Relaxed structures: I41/amd Sn(110) on Pm-3m NdHg(110)

6 cells of Sn(110) on 4 of NdHg(110), with [1-1-3] along [1-11]; the film is strained by +4.5% and −0.9% in the plane and −1.0% along its normal. The learned potential PET-MAD placed the film on the substrate, for up to three pairs of terminations. DFT then relaxed up to 6 Å on each side of the interface, with the rest of the substrate held and the rest of the film rigid, and the same atoms of each slab alone.

The interface (Hg20Nd20Sn36), relaxed in r2SCAN+rVV10:
76
Lattice="3.8 5.3741 0 -11.4001 5.3741 0 0 0 38.4" pbc="T T F"
Nd -7.604 5.356 7.21
Nd -3.804 5.356 7.21
Nd -0.004 5.356 7.21
Nd -7.604 10.73 7.21
Hg -1.904 2.67 7.455
Hg -9.504 8.044 7.455
Hg -5.704 8.044 7.455
Hg -1.904 8.044 7.455
Hg -9.491 5.372 9.906
Hg -5.691 5.372 9.906
Hg -1.891 5.372 9.906
Hg 1.909 5.372 9.906
Nd -3.799 2.682 10.191
Nd 0.001 2.682 10.191
Nd -7.599 8.056 10.191
Nd -3.799 8.056 10.191
Nd 0 0 12.915
Hg -5.7 2.687 12.915
Hg -1.9 2.687 12.915
Hg 1.9 2.687 12.915
Nd -7.6 5.374 12.915
Nd -3.8 5.374 12.915
Nd 0 5.374 12.915
Hg -5.7 8.061 12.915
Nd -0.117 2.485 15.534
Hg -1.85 5.219 15.533
Hg -9.284 5.604 15.593
Hg -5.819 5.554 15.55
Nd -3.789 8.111 15.622
Nd -7.53 8.517 15.649
Nd -4.024 2.561 15.682
Hg 1.486 5.294 16.083
Hg 1.77 2.82 17.898
Hg -1.84 2.292 17.993
Nd -3.672 5.237 18.093
Hg -5.632 8.334 18.193
Nd -7.618 5.717 18.311
Hg -2.022 8.039 18.367
Nd -0.344 4.814 19.541
Nd 3.528 5.159 19.652
Sn -3.005 2.436 20.521
Sn -5.511 4.947 20.645
Sn 1.531 2.37 20.697
Sn -2.804 6.5 20.964
Sn -6.951 7.634 20.991
Sn -8.615 4.485 21.058
Sn 1.252 4.946 22.472
Sn -1.774 4.142 22.635
Sn -5.099 3.014 22.794
Sn -11.019 5.755 22.809
Sn -4.65 7.648 23.062
Sn -7.983 6.334 23.46
Sn -0.809 2.233 24.803
Sn 2.182 3.231 24.815
Sn -3.182 5.694 24.868
Sn 0.101 6.629 24.868
Sn -6.11 4.765 25.01
Sn -6.203 9.358 25.009
Sn -3.597 3.51 26.928
Sn -0.43 4.406 26.928
Sn 2.736 5.301 26.928
Sn -9.297 6.197 26.928
Sn -6.13 7.093 26.928
Sn -2.964 7.988 26.928
Sn -2.346 1.71 29.057
Sn 0.821 2.606 29.057
Sn -8.046 4.397 29.057
Sn -4.879 5.293 29.057
Sn -1.712 6.189 29.057
Sn -7.412 8.876 29.057
Sn -5.183 3.049 31.004
Sn -2.016 3.944 31.004
Sn 1.15 4.84 31.004
Sn -10.883 5.736 31.004
Sn -7.716 6.631 31.004
Sn -4.549 7.527 31.004

The strained slab of I41/amd Sn(110) alone (Sn36), relaxed in r2SCAN+rVV10:
36
Lattice="3.8 5.3741 0 -11.4001 5.3741 0 0 0 24" pbc="T T F"
Sn -1.428 1.509 6.901
Sn -7.133 4.192 6.901
Sn -3.964 5.091 6.902
Sn -0.802 5.985 6.903
Sn -9.666 7.773 6.907
Sn -6.493 8.672 6.902
Sn -4.981 2.911 8.796
Sn -1.818 3.802 8.799
Sn 1.352 4.702 8.795
Sn -10.685 5.592 8.799
Sn -7.511 6.491 8.796
Sn -4.348 7.387 8.799
Sn -0.206 2.134 10.974
Sn -5.905 4.821 10.973
Sn -2.737 5.717 10.974
Sn 0.427 6.612 10.971
Sn -8.443 8.402 10.97
Sn -5.271 9.299 10.975
Sn -3.519 3.533 12.977
Sn -0.352 4.429 12.977
Sn 2.814 5.325 12.977
Sn -9.219 6.22 12.977
Sn -6.052 7.116 12.977
Sn -2.885 8.012 12.977
Sn -2.268 1.733 15.107
Sn 0.899 2.629 15.107
Sn -7.968 4.42 15.107
Sn -4.801 5.316 15.107
Sn -1.634 6.212 15.107
Sn -7.334 8.899 15.107
Sn -5.105 3.072 17.054
Sn -1.938 3.967 17.054
Sn 1.229 4.863 17.054
Sn -10.805 5.759 17.054
Sn -7.638 6.654 17.054
Sn -4.471 7.55 17.054
